Relaxed structures: Cmcm YGe3(010) on P63/mmc Ru(0001)

5 cells of YGe3(010) on 12 of Ru(0001), with [101] along [11-20]; the film is strained by +1.1% and −3.6% in the plane and +1.0% along its normal. The learned potential PET-MAD placed the film on the substrate, for up to three pairs of terminations. DFT then relaxed up to 6 Å on each side of the interface, with the rest of the substrate held and the rest of the film rigid, and the same atoms of each slab alone.

The interface (60 Ge, 72 Ru and 20 Y atoms), relaxed in r2SCAN+rVV10:
152
Lattice="5.3983 0 0 -2.6992 14.0253 0 0 0 44.8" pbc="T T F"
Ru 0.001 1.557 6.567
Ru 2.7 1.557 6.567
Ru 1.35 3.895 6.567
Ru 4.05 3.895 6.567
Ru 0.001 6.232 6.567
Ru 2.7 6.232 6.567
Ru -1.349 8.57 6.567
Ru 1.35 8.57 6.567
Ru 0.001 10.907 6.567
Ru 2.7 10.907 6.567
Ru -1.349 13.245 6.567
Ru 1.35 13.245 6.567
Ru 1.35 0.779 8.619
Ru 4.049 0.779 8.619
Ru 0 3.117 8.619
Ru 2.699 3.117 8.619
Ru 1.35 5.455 8.619
Ru 4.049 5.455 8.619
Ru 0 7.792 8.619
Ru 2.699 7.792 8.619
Ru -1.349 10.13 8.619
Ru 1.35 10.13 8.619
Ru 0 12.467 8.619
Ru 2.699 12.467 8.619
Ru -0.001 1.557 10.77
Ru 2.699 1.557 10.77
Ru 1.349 3.895 10.77
Ru 4.048 3.895 10.77
Ru -0.001 6.232 10.77
Ru 2.699 6.232 10.77
Ru -1.35 8.57 10.77
Ru 1.349 8.57 10.77
Ru -0.001 10.907 10.77
Ru 2.698 10.907 10.77
Ru -1.35 13.245 10.77
Ru 1.349 13.245 10.77
Ru 1.356 0.795 12.917
Ru 4.046 0.795 12.917
Ru 0.001 3.127 12.948
Ru 2.701 3.13 12.924
Ru 1.352 5.452 12.91
Ru 4.048 5.452 12.909
Ru 0 7.79 12.904
Ru 2.7 7.791 12.892
Ru -1.349 10.137 12.877
Ru 1.35 10.136 12.878
Ru 0.002 12.495 12.891
Ru 2.7 12.492 12.907
Ru 0 6.243 15.033
Ru 2.699 6.252 15.02
Ru -1.348 8.57 14.981
Ru 1.348 8.569 14.985
Ru 0.001 10.93 14.955
Ru 2.698 10.929 14.955
Ru -1.356 13.23 15.015
Ru 1.36 13.232 15.015
Ru 0.002 1.578 15.059
Ru 2.703 1.581 15.055
Ru 1.345 3.881 15.072
Ru 4.057 3.884 15.07
Ru -1.328 10.141 16.994
Ru 1.333 10.141 16.997
Ru 1.368 0.776 17.085
Ru 4.042 0.776 17.088
Ru 1.362 5.509 17.087
Ru 4.04 5.508 17.087
Ru 2.699 7.782 17.085
Ru 0.008 12.45 17.089
Ru 2.705 3.093 17.172
Ru 0.001 7.843 17.189
Ru 2.705 12.405 17.263
Ru 0.006 3.12 17.488
Ge -0.006 9.809 19.084
Ge 2.69 10.482 19.088
Ge -1.354 7.128 19.181
Ge 1.363 7.128 19.176
Ge -1.315 13.123 19.198
Ge 1.335 13.127 19.197
Ge 1.338 1.788 19.348
Ge 1.347 4.403 19.322
Ge 4.069 4.404 19.317
Ge 4.094 1.788 19.356
Y 2.71 8.685 21.562
Y 0.032 11.576 21.568
Y 0.012 0.305 21.669
Y 2.715 3.113 21.668
Y 0.019 5.905 21.654
Ge 2.716 0.309 22.647
Ge 2.716 5.921 22.641
Ge 0.013 8.738 22.607
Ge 2.725 11.51 22.614
Ge 0.017 3.11 22.654
Ge 4.067 1.71 24.2
Ge 1.368 4.515 24.2
Ge -1.331 7.32 24.2
Ge 1.368 10.125 24.2
Ge -1.332 12.93 24.2
Y 1.368 1.708 25.214
Y 4.067 4.513 25.214
Y 1.368 7.318 25.214
Y -1.331 10.123 25.214
Y 1.368 12.928 25.214
Ge 0.017 0.31 27.506
Ge 2.718 0.308 27.48
Ge 0.018 3.113 27.48
Ge 2.716 3.115 27.506
Ge 0.017 5.921 27.506
Ge 2.718 5.918 27.48
Ge 0.018 8.724 27.48
Ge 2.716 8.726 27.506
Ge 0.017 11.531 27.506
Ge 2.718 11.529 27.48
Ge 0.019 0.302 29.977
Ge 2.718 0.305 29.952
Ge 0.019 3.11 29.952
Ge 2.719 3.107 29.977
Ge 0.019 5.912 29.977
Ge 2.718 5.915 29.952
Ge 0.019 8.72 29.952
Ge 2.719 8.717 29.977
Ge 0.019 11.522 29.977
Ge 2.718 11.525 29.952
Y 4.068 1.708 32.242
Y 1.369 4.513 32.242
Y -1.331 7.318 32.242
Y 1.369 10.123 32.242
Y -1.331 12.928 32.242
Ge 1.369 1.709 33.254
Ge 4.068 4.514 33.254
Ge 1.369 7.319 33.254
Ge -1.33 10.124 33.254
Ge 1.369 12.929 33.254
Ge 0.023 0.306 34.831
Ge 2.722 3.111 34.831
Ge 0.023 5.916 34.831
Ge 2.722 8.721 34.831
Ge 0.023 11.526 34.831
Y 2.721 0.302 35.802
Y 0.022 3.108 35.802
Y 2.721 5.913 35.802
Y 0.022 8.718 35.802
Y 2.721 11.523 35.802
Ge 1.374 1.711 38.27
Ge 4.077 1.701 38.281
Ge 1.378 4.506 38.281
Ge 4.074 4.516 38.27
Ge -1.321 7.311 38.281
Ge 1.374 7.321 38.27
Ge -1.325 10.126 38.27
Ge 1.378 10.116 38.281
Ge -1.321 12.921 38.281
Ge 1.374 12.931 38.27

The strained slab of Cmcm YGe3(010) alone (60 Ge and 20 Y atoms), relaxed in r2SCAN+rVV10:
80
Lattice="5.3983 0 0 -2.6992 14.0253 0 0 0 33.6" pbc="T T F"
Ge 1.39 6.975 7.073
Ge 1.354 13.296 7.074
Ge 3.975 6.961 7.234
Ge -1.233 13.304 7.223
Ge 1.323 1.779 7.541
Ge 4.127 4.462 7.539
Ge 4.101 1.737 7.61
Ge 1.346 4.511 7.617
Ge 0.038 8.765 8.304
Ge 2.709 11.507 8.306
Y 2.723 8.713 9.723
Y 0.024 11.558 9.723
Y 0.03 0.319 9.935
Y 2.723 3.125 9.94
Y 0.018 5.929 9.938
Ge 2.734 0.29 10.858
Ge 0.024 3.124 10.891
Ge 2.713 5.958 10.858
Ge 0.015 8.745 10.927
Ge 2.734 11.528 10.926
Ge 4.072 1.723 12.449
Ge 1.373 4.528 12.449
Ge -1.326 7.333 12.449
Ge 1.373 10.138 12.449
Ge -1.326 12.943 12.449
Y 1.373 1.721 13.463
Y 4.072 4.526 13.463
Y 1.373 7.331 13.463
Y -1.326 10.136 13.463
Y 1.373 12.941 13.463
Ge 2.723 0.321 15.728
Ge 0.024 3.126 15.728
Ge 2.723 5.931 15.728
Ge 0.024 8.736 15.728
Ge 2.723 11.541 15.728
Ge 0.022 0.323 15.755
Ge 2.721 3.128 15.755
Ge 0.022 5.933 15.755
Ge 2.721 8.738 15.755
Ge 0.022 11.543 15.755
Ge 0.025 0.315 18.226
Ge 2.723 0.317 18.201
Ge 0.024 3.122 18.201
Ge 2.724 3.12 18.226
Ge 0.025 5.925 18.226
Ge 2.723 5.927 18.201
Ge 0.024 8.732 18.201
Ge 2.724 8.73 18.226
Ge 0.025 11.535 18.226
Ge 2.724 11.537 18.201
Y 4.073 1.721 20.491
Y 1.374 4.526 20.491
Y -1.325 7.331 20.491
Y 1.374 10.136 20.491
Y -1.325 12.941 20.491
Ge 1.374 1.721 21.503
Ge 4.073 4.526 21.503
Ge 1.374 7.331 21.503
Ge -1.325 10.136 21.503
Ge 1.374 12.942 21.503
Ge 0.028 0.318 23.079
Ge 2.728 3.123 23.079
Ge 0.028 5.928 23.079
Ge 2.728 8.733 23.079
Ge 0.028 11.538 23.079
Y 2.726 0.315 24.051
Y 0.027 3.12 24.051
Y 2.726 5.925 24.051
Y 0.027 8.73 24.051
Y 2.726 11.535 24.051
Ge 1.38 1.723 26.519
Ge 4.082 1.714 26.529
Ge 1.383 4.519 26.529
Ge 4.079 4.528 26.519
Ge -1.316 7.324 26.529
Ge 1.38 7.333 26.519
Ge -1.32 10.138 26.519
Ge 1.383 10.129 26.529
Ge -1.316 12.934 26.529
Ge 1.38 12.943 26.519

The interface (60 Ge, 72 Ru and 20 Y atoms), relaxed in r2SCAN+rVV10:
152
Lattice="5.3983 0 0 -2.6992 14.0253 0 0 0 44.8" pbc="T T F"
Ru 0.001 1.557 6.831
Ru 2.7 1.557 6.831
Ru 1.35 3.895 6.831
Ru 4.05 3.895 6.831
Ru 0.001 6.232 6.831
Ru 2.7 6.232 6.831
Ru -1.349 8.57 6.831
Ru 1.35 8.57 6.831
Ru 0.001 10.907 6.831
Ru 2.7 10.907 6.831
Ru -1.349 13.245 6.831
Ru 1.35 13.245 6.831
Ru 1.35 0.779 8.883
Ru 4.049 0.779 8.883
Ru 0 3.117 8.883
Ru 2.699 3.117 8.883
Ru 1.35 5.455 8.883
Ru 4.049 5.455 8.883
Ru 0 7.792 8.883
Ru 2.699 7.792 8.883
Ru -1.349 10.13 8.883
Ru 1.35 10.13 8.883
Ru 0 12.467 8.883
Ru 2.699 12.467 8.883
Ru -0.001 1.557 11.035
Ru 2.699 1.557 11.035
Ru 1.349 3.895 11.035
Ru 4.048 3.895 11.035
Ru -0.001 6.232 11.035
Ru 2.699 6.232 11.035
Ru -1.35 8.57 11.035
Ru 1.349 8.57 11.035
Ru -0.001 10.907 11.035
Ru 2.698 10.907 11.035
Ru -1.35 13.245 11.035
Ru 1.349 13.245 11.035
Ru -1.343 10.128 13.146
Ru -0.006 12.473 13.143
Ru 2.699 12.472 13.144
Ru 1.353 0.805 13.166
Ru 4.053 0.805 13.153
Ru -0.006 3.131 13.172
Ru 2.697 3.13 13.171
Ru 1.35 5.458 13.171
Ru 4.047 5.458 13.17
Ru -0.003 7.802 13.182
Ru 2.693 7.803 13.181
Ru 1.355 10.128 13.16
Ru 0.026 10.904 15.241
Ru 2.708 10.898 15.246
Ru -1.36 13.264 15.226
Ru 1.342 13.253 15.213
Ru 0.036 1.577 15.3
Ru 2.696 1.571 15.303
Ru 1.335 3.862 15.312
Ru 4.034 3.871 15.317
Ru -0.003 6.254 15.278
Ru 2.703 6.258 15.277
Ru -1.361 8.556 15.306
Ru 1.338 8.574 15.329
Ru 4.09 0.74 17.317
Ru 1.343 5.483 17.296
Ru 4.038 5.485 17.311
Ru -1.32 10.152 17.301
Ru 0.004 12.462 17.27
Ru 2.672 12.467 17.275
Ru 1.398 0.714 17.495
Ru 2.672 3.129 17.545
Ru 1.385 10.21 17.47
Ru -0.021 3.133 17.563
Ru -0.032 7.793 17.553
Ru 2.68 7.795 17.577
Ge 1.29 12.158 19.309
Ge -1.404 12.817 19.29
Ge 0.061 1.389 19.378
Ge 2.877 1.361 19.364
Ge 1.261 4.122 19.403
Ge 3.954 4.093 19.403
Ge 1.251 6.806 19.415
Ge 3.959 6.82 19.432
Ge 0.056 9.54 19.381
Ge 2.87 9.581 19.369
Ge 3.2 1.046 21.808
Ge 0.539 1.452 21.817
Ge 3.653 4.098 21.842
Ge 0.548 9.447 21.826
Ge 3.204 9.871 21.8
Ge -1.774 12.463 21.753
Ge 0.921 12.491 21.755
Ge 0.931 3.985 21.855
Ge 3.624 6.777 21.865
Ge 0.921 6.908 21.851
Y 2.281 2.65 24.083
Y -0.418 5.455 24.083
Y 2.281 8.26 24.083
Y -0.418 11.065 24.083
Y 2.281 13.87 24.083
Ge -0.418 2.651 25.094
Ge 2.281 5.456 25.094
Ge -0.418 8.261 25.094
Ge 2.281 11.066 25.094
Ge -0.418 13.871 25.094
Ge 3.63 1.25 26.672
Ge 0.931 4.055 26.672
Ge 3.63 6.86 26.672
Ge 0.931 9.665 26.672
Ge -1.769 12.47 26.672
Y 0.931 1.248 27.686
Y 3.63 4.053 27.686
Y 0.931 6.858 27.686
Y -1.768 9.663 27.686
Y 0.931 12.468 27.686
Ge -0.418 2.653 29.951
Ge 2.279 2.655 29.977
Ge -0.42 5.46 29.977
Ge 2.281 5.458 29.951
Ge -0.419 8.263 29.951
Ge 2.279 8.265 29.977
Ge -0.42 11.07 29.977
Ge 2.281 11.068 29.951
Ge -0.418 13.873 29.951
Ge 2.279 13.875 29.977
Ge -0.418 2.649 32.423
Ge 2.281 2.647 32.449
Ge -0.418 5.452 32.449
Ge 2.281 5.454 32.423
Ge -0.418 8.259 32.423
Ge 2.281 8.257 32.449
Ge -0.418 11.062 32.449
Ge 2.281 11.064 32.423
Ge -0.418 13.869 32.423
Ge 2.281 13.867 32.449
Y 3.632 1.247 34.695
Y 0.933 4.052 34.695
Y 3.632 6.857 34.695
Y 0.933 9.662 34.695
Y -1.766 12.467 34.695
Ge 0.933 1.249 35.695
Ge 3.632 4.054 35.695
Ge 0.933 6.859 35.695
Ge -1.766 9.664 35.695
Ge 0.933 12.469 35.695
Ge 2.281 2.649 37.376
Ge -0.418 5.454 37.376
Ge 2.281 8.259 37.376
Ge -0.418 11.064 37.376
Ge 2.281 13.869 37.376
Y -0.417 2.65 37.999
Y 2.282 5.455 37.999
Y -0.417 8.26 37.999
Y 2.282 11.065 37.999
Y -0.417 13.87 37.999

The strained slab of Cmcm YGe3(010) alone (60 Ge and 20 Y atoms), relaxed in r2SCAN+rVV10:
80
Lattice="5.3983 0 0 -2.6992 14.0253 0 0 0 32" pbc="T T F"
Ge 0.947 1.241 6.633
Ge 3.647 4.051 6.633
Ge 0.947 6.857 6.632
Ge -1.753 9.658 6.631
Ge 0.946 12.459 6.631
Ge 3.646 1.245 6.658
Ge 0.947 4.045 6.659
Ge 3.646 6.847 6.661
Ge 0.946 9.657 6.662
Ge -1.753 12.466 6.66
Ge 0.944 1.246 9.121
Ge 3.644 4.051 9.121
Ge 0.945 6.856 9.12
Ge -1.755 9.661 9.119
Ge 0.944 12.466 9.119
Ge 3.643 1.248 9.155
Ge 0.945 4.053 9.156
Ge 3.644 6.857 9.158
Ge 0.944 9.662 9.158
Ge -1.756 12.467 9.157
Y 2.296 2.649 11.441
Y -0.403 5.454 11.441
Y 2.296 8.259 11.441
Y -0.403 11.064 11.441
Y 2.296 13.869 11.441
Ge -0.403 2.65 12.452
Ge 2.296 5.455 12.452
Ge -0.403 8.26 12.452
Ge 2.296 11.065 12.452
Ge -0.403 13.87 12.452
Ge 3.644 1.248 14.029
Ge 0.945 4.053 14.029
Ge 3.644 6.859 14.029
Ge 0.945 9.664 14.029
Ge -1.754 12.469 14.029
Y 0.945 1.247 15.043
Y 3.645 4.052 15.043
Y 0.945 6.857 15.043
Y -1.754 9.662 15.043
Y 0.945 12.467 15.043
Ge -0.404 2.652 17.309
Ge 2.293 2.654 17.335
Ge -0.406 5.459 17.335
Ge 2.295 5.457 17.309
Ge -0.404 8.262 17.309
Ge 2.293 8.264 17.335
Ge -0.406 11.069 17.335
Ge 2.295 11.067 17.309
Ge -0.404 13.872 17.309
Ge 2.293 13.874 17.335
Ge -0.403 2.648 19.781
Ge 2.296 2.646 19.807
Ge -0.403 5.451 19.807
Ge 2.296 5.453 19.781
Ge -0.403 8.258 19.781
Ge 2.296 8.256 19.807
Ge -0.403 11.061 19.807
Ge 2.296 11.063 19.781
Ge -0.403 13.868 19.781
Ge 2.296 13.866 19.807
Y 3.647 1.246 22.052
Y 0.948 4.051 22.052
Y 3.647 6.856 22.052
Y 0.948 9.661 22.052
Y -1.751 12.466 22.052
Ge 0.948 1.248 23.052
Ge 3.647 4.053 23.052
Ge 0.948 6.858 23.052
Ge -1.751 9.663 23.052
Ge 0.948 12.468 23.052
Ge 2.296 2.648 24.734
Ge -0.403 5.453 24.734
Ge 2.296 8.258 24.734
Ge -0.403 11.063 24.734
Ge 2.296 13.868 24.734
Y -0.402 2.649 25.357
Y 2.297 5.454 25.357
Y -0.402 8.259 25.357
Y 2.297 11.064 25.357
Y -0.402 13.869 25.357

The interface (60 Ge, 72 Ru and 20 Y atoms), relaxed in r2SCAN+rVV10:
152
Lattice="5.3983 0 0 -2.6992 14.0253 0 0 0 46.08" pbc="T T F"
Ru 0.001 1.557 7.09
Ru 2.7 1.557 7.09
Ru 1.35 3.895 7.09
Ru 4.05 3.895 7.09
Ru 0.001 6.232 7.09
Ru 2.7 6.232 7.09
Ru -1.349 8.57 7.09
Ru 1.35 8.57 7.09
Ru 0.001 10.907 7.09
Ru 2.7 10.907 7.09
Ru -1.349 13.245 7.09
Ru 1.35 13.245 7.09
Ru 1.35 0.779 9.142
Ru 4.049 0.779 9.142
Ru 0 3.117 9.142
Ru 2.699 3.117 9.142
Ru 1.35 5.455 9.142
Ru 4.049 5.455 9.142
Ru 0 7.792 9.142
Ru 2.699 7.792 9.142
Ru -1.349 10.13 9.142
Ru 1.35 10.13 9.142
Ru 0 12.467 9.142
Ru 2.699 12.467 9.142
Ru -0.001 1.557 11.294
Ru 2.699 1.557 11.294
Ru 1.349 3.895 11.294
Ru 4.048 3.895 11.294
Ru -0.001 6.232 11.294
Ru 2.699 6.232 11.294
Ru -1.35 8.57 11.294
Ru 1.349 8.57 11.294
Ru -0.001 10.907 11.294
Ru 2.698 10.907 11.294
Ru -1.35 13.245 11.294
Ru 1.349 13.245 11.294
Ru 1.341 0.793 13.43
Ru 4.057 0.794 13.431
Ru 0.004 3.121 13.435
Ru 2.7 3.131 13.437
Ru 1.352 5.464 13.432
Ru 4.049 5.466 13.43
Ru 0.002 7.802 13.432
Ru 2.701 7.796 13.439
Ru -1.361 10.137 13.429
Ru 1.363 10.138 13.427
Ru 0 12.486 13.438
Ru 2.702 12.46 13.428
Ru 2.698 1.558 15.507
Ru 4.066 3.91 15.543
Ru 0.004 6.243 15.546
Ru 2.699 6.229 15.548
Ru -1.36 8.578 15.54
Ru 1.362 8.581 15.537
Ru 0.002 10.898 15.485
Ru -1.383 13.264 15.541
Ru 1.38 13.26 15.531
Ru 0.002 1.577 15.602
Ru 1.336 3.912 15.552
Ru 2.698 10.915 15.595
Ru 2.711 3.099 17.542
Ru -0.003 12.472 17.485
Ru 1.409 0.759 17.639
Ru 3.987 0.757 17.626
Ru 4.015 5.45 17.619
Ru 1.381 5.452 17.642
Ru 0.003 7.841 17.568
Ru -1.299 10.147 17.619
Ru 1.299 10.156 17.624
Ru 0.004 3.168 17.722
Ru 2.701 7.777 17.672
Ru 2.7 12.481 17.758
Y -0.034 1.133 20.127
Y 2.649 3.96 20.148
Y -0.034 6.714 20.103
Y 2.667 9.621 20.127
Y -0.029 12.378 20.146
Ge -0.046 3.936 21.019
Ge 2.664 6.78 20.973
Ge -0.024 9.573 21.009
Ge 2.655 1.141 21.057
Ge 2.667 12.384 21.068
Ge 4.02 2.551 22.633
Ge 1.316 5.364 22.599
Ge -1.392 8.169 22.593
Ge 1.307 10.973 22.636
Ge -1.386 13.771 22.656
Y 1.313 2.558 23.631
Y 4.013 5.365 23.618
Y 1.314 8.166 23.621
Y -1.388 10.968 23.629
Y 1.311 13.775 23.635
Ge -0.039 1.156 25.91
Ge 2.662 1.154 25.883
Ge -0.037 3.959 25.883
Ge 2.66 3.961 25.91
Ge -0.039 6.766 25.91
Ge 2.662 6.764 25.883
Ge -0.037 9.569 25.883
Ge 2.66 9.572 25.91
Ge -0.039 12.377 25.91
Ge 2.662 12.375 25.883
Ge -0.037 1.148 28.381
Ge 2.662 1.151 28.356
Ge -0.037 3.956 28.356
Ge 2.663 3.953 28.381
Ge -0.037 6.758 28.381
Ge 2.662 6.761 28.356
Ge -0.037 9.566 28.356
Ge 2.663 9.563 28.381
Ge -0.037 12.368 28.381
Ge 2.662 12.371 28.356
Y 4.012 2.554 30.646
Y 1.313 5.359 30.646
Y -1.387 8.164 30.646
Y 1.313 10.969 30.646
Y -1.387 13.774 30.646
Ge 1.313 2.555 31.657
Ge 4.012 5.36 31.657
Ge 1.313 8.165 31.657
Ge -1.386 10.97 31.657
Ge 1.313 13.775 31.657
Ge -0.038 1.154 33.235
Ge 2.661 3.959 33.235
Ge -0.038 6.764 33.235
Ge 2.661 9.569 33.235
Ge -0.038 12.374 33.235
Y 2.661 1.152 34.249
Y -0.038 3.957 34.249
Y 2.662 6.762 34.249
Y -0.038 9.567 34.249
Y 2.661 12.372 34.249
Ge 1.307 2.548 36.532
Ge 4.006 5.354 36.532
Ge 1.307 8.159 36.532
Ge -1.392 10.964 36.532
Ge 1.307 13.769 36.532
Ge 4.005 2.567 36.556
Ge 1.306 5.372 36.556
Ge -1.393 8.177 36.556
Ge 1.306 10.982 36.556
Ge -1.393 13.787 36.556
Ge 1.324 2.543 39.03
Ge 4.02 2.54 39.048
Ge 1.321 5.345 39.048
Ge 4.023 5.348 39.03
Ge -1.378 8.15 39.048
Ge 1.324 8.154 39.03
Ge -1.375 10.959 39.03
Ge 1.321 10.955 39.048
Ge -1.378 13.76 39.048
Ge 1.324 13.764 39.03

The strained slab of Cmcm YGe3(010) alone (60 Ge and 20 Y atoms), relaxed in r2SCAN+rVV10:
80
Lattice="5.3983 0 0 -2.6992 14.0253 0 0 0 32" pbc="T T F"
Y -0.045 1.16 6.627
Y 2.654 3.964 6.627
Y -0.045 6.769 6.626
Y 2.654 9.575 6.626
Y -0.046 12.379 6.627
Ge 2.654 1.159 7.289
Ge -0.045 3.964 7.289
Ge 2.654 6.769 7.287
Ge -0.045 9.574 7.288
Ge 2.654 12.379 7.287
Ge 4.004 2.561 8.947
Ge 1.305 5.366 8.946
Ge -1.395 8.171 8.946
Ge 1.304 10.976 8.946
Ge -1.395 13.781 8.947
Y 1.304 2.561 9.938
Y 4.004 5.366 9.938
Y 1.304 8.172 9.938
Y -1.395 10.976 9.938
Y 1.304 13.781 9.938
Ge -0.047 1.161 12.218
Ge 2.654 1.159 12.192
Ge -0.045 3.964 12.192
Ge 2.652 3.966 12.218
Ge -0.047 6.771 12.218
Ge 2.654 6.769 12.192
Ge -0.046 9.574 12.192
Ge 2.652 9.576 12.218
Ge -0.047 12.381 12.218
Ge 2.654 12.379 12.192
Ge -0.045 1.153 14.69
Ge 2.654 1.155 14.664
Ge -0.045 3.961 14.664
Ge 2.655 3.958 14.69
Ge -0.045 6.763 14.69
Ge 2.654 6.766 14.664
Ge -0.045 9.571 14.664
Ge 2.655 9.568 14.69
Ge -0.045 12.373 14.69
Ge 2.654 12.376 14.664
Y 4.004 2.559 16.955
Y 1.305 5.364 16.955
Y -1.395 8.169 16.955
Y 1.305 10.974 16.955
Y -1.395 13.779 16.955
Ge 1.305 2.56 17.966
Ge 4.004 5.365 17.966
Ge 1.305 8.17 17.966
Ge -1.394 10.975 17.966
Ge 1.305 13.78 17.966
Ge -0.046 1.158 19.543
Ge 2.653 3.963 19.543
Ge -0.046 6.769 19.543
Ge 2.653 9.574 19.543
Ge -0.046 12.379 19.543
Y 2.653 1.156 20.558
Y -0.046 3.962 20.558
Y 2.653 6.767 20.558
Y -0.046 9.572 20.558
Y 2.653 12.377 20.558
Ge 1.299 2.553 22.84
Ge 3.998 5.358 22.84
Ge 1.299 8.163 22.84
Ge -1.4 10.969 22.84
Ge 1.299 13.773 22.84
Ge 3.997 2.572 22.865
Ge 1.298 5.377 22.865
Ge -1.401 8.182 22.865
Ge 1.298 10.987 22.865
Ge -1.401 13.792 22.865
Ge 1.316 2.548 25.338
Ge 4.015 5.353 25.338
Ge 1.316 8.158 25.338
Ge -1.383 10.963 25.338
Ge 1.316 13.768 25.338
Ge 4.012 2.544 25.357
Ge 1.313 5.349 25.357
Ge -1.386 8.155 25.357
Ge 1.313 10.96 25.357
Ge -1.386 13.765 25.357
